Relaxed crystal structures

Ca8Pd7ThF48 (R-3), relaxed in r2SCAN:
{"group": "R-3", "cell": {"a": 10.486, "c": 29.662}, "sites": [["Th", "3a", 0, 0, 0], ["Pd", "3b", 0, 0, 0.5], ["Pd", "9e", 0.5, 0, 0], ["Pd", "9d", 0.5, 0, 0.5], ["Ca", "6c", 0, 0, 0.2504], ["Ca", "18f", 0.6409, 0.8234, 0.0872], ["F", "18f", 0.8194, 0.842, 0.045], ["F", "18f", 0.8785, 0.8382, 0.5386], ["F", "18f", 0.3559, 0.8467, 0.0375], ["F", "18f", 0.6472, -0.0055, 0.037], ["F", "18f", 0.5019, 0.1442, 0.0399], ["F", "18f", 0.3472, 0.8606, 0.5385], ["F", "18f", 0.6485, -0.0053, 0.536], ["F", "18f", 0.5074, 0.1519, 0.5376]]}

Ca8Pd7ThF48 (R-3), relaxed in HSE06:
{"group": "R-3", "cell": {"a": 11.171, "c": 29.189}, "sites": [["Th", "3a", 0, 0, 0], ["Pd", "3b", 0, 0, 0.5], ["Pd", "9e", 0.5, 0, 0], ["Pd", "9d", 0.5, 0, 0.5], ["Ca", "6c", 0, 0, 0.2506], ["Ca", "18f", 0.6495, 0.8262, 0.0869], ["F", "18f", 0.8242, 0.8597, 0.0444], ["F", "18f", 0.8655, 0.8591, 0.5378], ["F", "18f", 0.3544, 0.8722, 0.0384], ["F", "18f", 0.6249, -0.0282, 0.0365], ["F", "18f", 0.5265, 0.147, 0.0391], ["F", "18f", 0.3532, 0.8819, 0.5398], ["F", "18f", 0.629, -0.0278, 0.5342], ["F", "18f", 0.5341, 0.1516, 0.5379]]}

Ca11LaYPd11F72 (P1), relaxed in r2SCAN:
{"group": "P1", "cell": {"a": 10.414, "b": 10.306, "c": 14.906, "alpha": 89.17, "beta": 89.7, "gamma": 121.33}, "sites": [["La", "1a", 0.0135, -0.0043, -0.0171], ["Y", "1a", 0.7117, 0.8783, 0.1609], ["Pd", "1a", 0.4851, 0.0098, -0.0008], ["Pd", "1a", -0.0038, 0.4828, 0.0047], ["Pd", "1a", 0.5194, 0.5205, 0.005], ["Pd", "1a", 0.3332, 0.1586, 0.3404], ["Pd", "1a", 0.8366, 0.1728, 0.3402], ["Pd", "1a", 0.3404, 0.663, 0.3251], ["Pd", "1a", 0.828, 0.6752, 0.3351], ["Pd", "1a", 0.1601, 0.3406, 0.6653], ["Pd", "1a", 0.6653, 0.3261, 0.6568], ["Pd", "1a", 0.1709, 0.8427, 0.6658], ["Pd", "1a", 0.6681, 0.8252, 0.668], ["Ca", "1a", 0.155, 0.833, 0.1711], ["Ca", "1a", 0.154, 0.2987, 0.1681], ["Ca", "1a", 0.6635, 0.3312, 0.1739], ["Ca", "1a", 0.006, 0.0082, 0.4989], ["Ca", "1a", 0.4905, -0.0108, 0.5035], ["Ca", "1a", 0.0026, 0.5047, 0.4983], ["Ca", "1a", 0.4967, 0.4995, 0.5024], ["Ca", "1a", 0.3702, 0.2024, 0.8199], ["Ca", "1a", 0.8159, 0.1681, 0.8314], ["Ca", "1a", 0.8219, 0.6334, 0.8269], ["Ca", "1a", 0.333, 0.67, 0.8301], ["F", "1a", 0.8408, 0.8091, 0.0916], ["F", "1a", 0.162, 1.0294, 0.1055], ["F", "1a", -0.0694, 0.0956, 0.1122], ["F", "1a", 0.1931, 0.1918, 0.9005], ["F", "1a", 0.8204, 0.0032, 0.9189], ["F", "1a", 1.001, 0.8092, 0.9024], ["F", "1a", 0.3338, 0.8524, 0.0741], ["F", "1a", 0.6328, -0.0016, 0.0718], ["F", "1a", 0.4931, 0.1548, 0.0808], ["F", "1a", 0.6342, 0.1662, 0.9214], ["F", "1a", 0.338, 1.0215, 0.9299], ["F", "1a", 0.4819, 0.8675, 0.9174], ["F", "1a", 0.8392, 0.336, 0.0823], ["F", "1a", 0.1386, 0.4773, 0.0826], ["F", "1a", 1.0032, 0.641, 0.075], ["F", "1a", 0.1515, 0.63, 0.9269], ["F", "1a", 0.851, 0.4786, 0.9239], ["F", "1a", -0.0097, 0.3249, 0.9351], ["F", "1a", 0.3547, 0.3647, 0.0754], ["F", "1a", 0.6544, 0.4985, 0.0806], ["F", "1a", 0.529, 0.6728, 0.084], ["F", "1a", 0.6815, 0.6722, 0.9322], ["F", "1a", 0.381, 0.5361, 0.929], ["F", "1a", 0.5199, 0.3783, 0.9241], ["F", "1a", 0.1903, 0.0011, 0.4197], ["F", "1a", 0.4926, 0.1628, 0.4059], ["F", "1a", 0.3301, 0.3006, 0.4206], ["F", "1a", 0.4754, 0.3155, 0.2603], ["F", "1a", 0.1723, 0.156, 0.2778], ["F", "1a", 0.3339, 0.015, 0.2612], ["F", "1a", 0.6856, 0.025, 0.4197], ["F", "1a", 0.9834, 0.1897, 0.4232], ["F", "1a", 0.8337, 0.3334, 0.3993], ["F", "1a", 0.9891, 0.3175, 0.2602], ["F", "1a", 0.6908, 0.1535, 0.2544], ["F", "1a", 0.8374, 0.0075, 0.2823], ["F", "1a", 0.1852, 0.5206, 0.4045], ["F", "1a", 0.4845, 0.6582, 0.4019], ["F", "1a", 0.3509, 0.8196, 0.3983], ["F", "1a", 0.4998, 0.8106, 0.2456], ["F", "1a", 0.1939, 0.6688, 0.2516], ["F", "1a", 0.3243, 0.5025, 0.2539], ["F", "1a", 0.6699, 0.5109, 0.4036], ["F", "1a", 0.9721, 0.6648, 0.4086], ["F", "1a", 0.825, 0.8115, 0.4196], ["F", "1a", 0.9869, 0.8388, 0.2674], ["F", "1a", 0.6878, 0.6922, 0.2593], ["F", "1a", 0.8338, 0.5387, 0.2515], ["F", "1a", 0.0109, 0.1895, 0.7448], ["F", "1a", 0.3197, 0.3515, 0.7336], ["F", "1a", 0.1602, 0.4904, 0.7393], ["F", "1a", 0.3072, 0.492, 0.5841], ["F", "1a", 0.0056, 0.3344, 0.5933], ["F", "1a", 0.1629, 0.1916, 0.5918], ["F", "1a", 0.523, 0.1586, 0.7305], ["F", "1a", 0.8183, 0.3434, 0.735], ["F", "1a", 0.635, 0.4487, 0.7407], ["F", "1a", 0.8125, 0.4934, 0.5843], ["F", "1a", 0.5121, 0.3163, 0.5819], ["F", "1a", 0.6843, 0.1938, 0.577], ["F", "1a", 0.0176, 0.678, 0.7364], ["F", "1a", 0.3211, 0.8376, 0.7363], ["F", "1a", 0.1796, 0.9905, 0.7457], ["F", "1a", 0.3226, 1.0029, 0.5919], ["F", "1a", 0.0202, 0.8453, 0.5946], ["F", "1a", 0.1717, 0.702, 0.5822], ["F", "1a", 0.5133, 0.6717, 0.7437], ["F", "1a", 0.8111, 0.8209, 0.7459], ["F", "1a", 0.6639, 0.9757, 0.7391], ["F", "1a", 0.8223, 0.9795, 0.5925], ["F", "1a", 0.5225, 0.825, 0.5892], ["F", "1a", 0.6679, 0.6728, 0.5961]]}

Ca11LaPd11ScF72 (P1), relaxed in r2SCAN:
{"group": "P1", "cell": {"a": 10.385, "b": 10.176, "c": 14.889, "alpha": 89.81, "beta": 89.34, "gamma": 120.87}, "sites": [["La", "1a", -0.029, -0.0471, -0.0151], ["Sc", "1a", 0.7036, 0.8665, 0.1659], ["Pd", "1a", 0.4864, -0.0017, 0.0065], ["Pd", "1a", -0.0021, 0.4834, 0.0068], ["Pd", "1a", 0.5279, 0.5229, 0.0051], ["Pd", "1a", 0.3331, 0.1619, 0.3414], ["Pd", "1a", 0.8324, 0.1648, 0.3383], ["Pd", "1a", 0.3386, 0.6594, 0.3189], ["Pd", "1a", 0.8256, 0.6767, 0.3345], ["Pd", "1a", 0.1585, 0.3396, 0.6684], ["Pd", "1a", 0.6565, 0.3281, 0.6573], ["Pd", "1a", 0.1734, 0.8416, 0.6631], ["Pd", "1a", 0.6716, 0.8287, 0.6691], ["Ca", "1a", 0.1565, 0.8414, 0.171], ["Ca", "1a", 0.144, 0.2769, 0.1588], ["Ca", "1a", 0.6601, 0.3262, 0.1774], ["Ca", "1a", 0.006, 0.0071, 0.5], ["Ca", "1a", 0.4868, -0.0124, 0.5021], ["Ca", "1a", 0.0047, 0.5073, 0.497], ["Ca", "1a", 0.4983, 0.5048, 0.5022], ["Ca", "1a", 0.3434, 0.1844, 0.8315], ["Ca", "1a", 0.8162, 0.1775, 0.8338], ["Ca", "1a", 0.8253, 0.6212, 0.8196], ["Ca", "1a", 0.337, 0.6728, 0.8297], ["F", "1a", 0.8222, 0.7921, 0.1077], ["F", "1a", 0.1432, 1.0337, 0.1044], ["F", "1a", -0.1014, 0.0675, 0.1152], ["F", "1a", 0.1654, 0.1624, 0.9174], ["F", "1a", 0.8101, 0.0001, 0.9148], ["F", "1a", 1.0069, 0.8017, 0.8932], ["F", "1a", 0.3281, 0.8389, 0.076], ["F", "1a", 0.6273, -0.0188, 0.0835], ["F", "1a", 0.4856, 0.1416, 0.0888], ["F", "1a", 0.6402, 0.1602, 0.9343], ["F", "1a", 0.3447, 1.0121, 0.9333], ["F", "1a", 0.4886, 0.8579, 0.9234], ["F", "1a", 0.8417, 0.3414, 0.0862], ["F", "1a", 0.1379, 0.4781, 0.0863], ["F", "1a", 1.0055, 0.6521, 0.071], ["F", "1a", 0.1528, 0.624, 0.9268], ["F", "1a", 0.8531, 0.4728, 0.9228], ["F", "1a", -0.0091, 0.318, 0.9425], ["F", "1a", 0.3604, 0.3685, 0.0724], ["F", "1a", 0.6572, 0.4916, 0.0798], ["F", "1a", 0.5374, 0.6767, 0.0861], ["F", "1a", 0.6999, 0.6745, 0.9358], ["F", "1a", 0.3934, 0.543, 0.928], ["F", "1a", 0.5211, 0.3763, 0.9218], ["F", "1a", 0.1922, 0.0019, 0.4201], ["F", "1a", 0.4929, 0.1671, 0.4068], ["F", "1a", 0.3263, 0.3032, 0.423], ["F", "1a", 0.4735, 0.32, 0.2617], ["F", "1a", 0.1718, 0.1563, 0.2778], ["F", "1a", 0.3369, 0.019, 0.2602], ["F", "1a", 0.6865, 0.0253, 0.4229], ["F", "1a", 0.9836, 0.1809, 0.4171], ["F", "1a", 0.84, 0.333, 0.3983], ["F", "1a", 0.9811, 0.3016, 0.2541], ["F", "1a", 0.6816, 0.1492, 0.259], ["F", "1a", 0.8169, -0.0111, 0.2793], ["F", "1a", 0.1824, 0.5212, 0.3989], ["F", "1a", 0.4797, 0.6508, 0.3964], ["F", "1a", 0.3552, 0.8217, 0.3927], ["F", "1a", 0.5015, 0.8049, 0.2395], ["F", "1a", 0.1943, 0.6715, 0.247], ["F", "1a", 0.3149, 0.493, 0.2476], ["F", "1a", 0.668, 0.5107, 0.4019], ["F", "1a", 0.9693, 0.6657, 0.408], ["F", "1a", 0.8212, 0.8136, 0.4204], ["F", "1a", 0.9868, 0.8414, 0.2692], ["F", "1a", 0.6828, 0.6924, 0.2599], ["F", "1a", 0.8332, 0.5391, 0.2503], ["F", "1a", 0.0064, 0.1898, 0.7465], ["F", "1a", 0.3096, 0.3455, 0.7431], ["F", "1a", 0.1564, 0.4916, 0.7422], ["F", "1a", 0.3099, 0.4908, 0.5893], ["F", "1a", 0.0095, 0.3374, 0.5928], ["F", "1a", 0.1628, 0.1879, 0.5955], ["F", "1a", 0.513, 0.1729, 0.7371], ["F", "1a", 0.8069, 0.3549, 0.7418], ["F", "1a", 0.6319, 0.4694, 0.7294], ["F", "1a", 0.8063, 0.4847, 0.5804], ["F", "1a", 0.5079, 0.3133, 0.5774], ["F", "1a", 0.6733, 0.1812, 0.5867], ["F", "1a", 0.0205, 0.6695, 0.7288], ["F", "1a", 0.3236, 0.8414, 0.7362], ["F", "1a", 0.1691, 0.984, 0.7444], ["F", "1a", 0.3239, 1.0083, 0.5933], ["F", "1a", 0.0216, 0.8379, 0.5901], ["F", "1a", 0.1857, 0.7068, 0.5772], ["F", "1a", 0.5133, 0.6715, 0.7408], ["F", "1a", 0.811, 0.8186, 0.7476], ["F", "1a", 0.6632, 0.9777, 0.7431], ["F", "1a", 0.8289, 0.9864, 0.5973], ["F", "1a", 0.5283, 0.8299, 0.589], ["F", "1a", 0.6758, 0.68, 0.5929]]}

Ca10LaPd10F63 (P3), relaxed in PBEsol:
{"group": "P3", "cell": {"a": 14.093, "c": 14.615}, "sites": [["La", "1a", 0, 0, -0.0038], ["La", "1b", "1/3", "2/3", 0.1636], ["Pd", "3d", 0.1403, 0.4266, -0.0032], ["Pd", "3d", 0.8574, 0.5688, 0.0001], ["Pd", "1c", "2/3", "1/3", 0.3334], ["Pd", "3d", 0.8072, 0.7614, 0.3355], ["Pd", "3d", 0.5225, 0.9074, 0.3367], ["Pd", "1b", "1/3", "2/3", 0.6669], ["Pd", "3d", 0.4814, 0.0954, 0.6632], ["Pd", "3d", 0.1908, 0.2397, 0.6647], ["Ca", "3d", 0.4767, 0.0984, 0.1661], ["Ca", "3d", 0.1932, 0.2405, 0.1711], ["Ca", "1a", 0, 0, 0.5], ["Ca", "3d", 0.1421, 0.4272, 0.5027], ["Ca", "3d", 0.8562, 0.5731, 0.5001], ["Ca", "1c", "2/3", "1/3", 0.8336], ["Ca", "3d", 0.8042, 0.7512, 0.8262], ["Ca", "3d", 0.5252, 0.9072, 0.8305], ["F", "3d", 0.8523, 0.9053, 0.0917], ["F", "3d", 0.1513, 0.0945, 0.906], ["F", "3d", 0.0141, 0.352, 0.0729], ["F", "3d", 0.2216, 0.3901, 0.0808], ["F", "3d", 0.1857, 0.5576, 0.0698], ["F", "3d", 0.2682, 0.5041, 0.9221], ["F", "3d", 0.0622, 0.4689, 0.915], ["F", "3d", 0.0954, 0.2997, 0.9247], ["F", "3d", 0.7325, 0.4902, 0.0777], ["F", "3d", 0.9381, 0.5241, 0.0774], ["F", "3d", 0.9048, 0.6944, 0.0767], ["F", "3d", 0.983, 0.6463, 0.9235], ["F", "3d", 0.7753, 0.6105, 0.9227], ["F", "3d", 0.8108, 0.4424, 0.9241], ["F", "3d", 0.5406, 0.2548, 0.4093], ["F", "3d", 0.7926, 0.4122, 0.2571], ["F", "3d", 0.6819, 0.6812, 0.4126], ["F", "3d", 0.8883, 0.7142, 0.409], ["F", "3d", 0.8544, 0.8861, 0.4132], ["F", "3d", 0.9329, 0.8402, 0.2596], ["F", "3d", 0.7246, 0.8082, 0.2642], ["F", "3d", 0.7601, 0.6366, 0.2578], ["F", "3d", 0.3939, 0.825, 0.4094], ["F", "3d", 0.5997, 0.8612, 0.4155], ["F", "3d", 0.5661, 0.0321, 0.4116], ["F", "3d", 0.649, 0.9878, 0.2626], ["F", "3d", 0.4441, 0.9507, 0.2556], ["F", "3d", 0.4783, 0.7803, 0.2595], ["F", "3d", 0.2077, 0.5877, 0.7433], ["F", "3d", 0.4589, 0.7455, 0.5903], ["F", "3d", 0.3568, 0.0116, 0.7389], ["F", "3d", 0.5627, 0.0501, 0.738], ["F", "3d", 0.525, 0.2187, 0.742], ["F", "3d", 0.6064, 0.1787, 0.587], ["F", "3d", 0.3993, 0.1404, 0.5887], ["F", "3d", 0.4363, 0.9711, 0.5852], ["F", "3d", 0.0669, 0.1636, 0.7429], ["F", "3d", 0.2758, 0.1957, 0.7355], ["F", "3d", 0.2394, 0.3666, 0.7401], ["F", "3d", 0.3142, 0.3175, 0.5849], ["F", "3d", 0.1076, 0.2845, 0.5914], ["F", "3d", 0.1426, 0.1131, 0.5892]]}
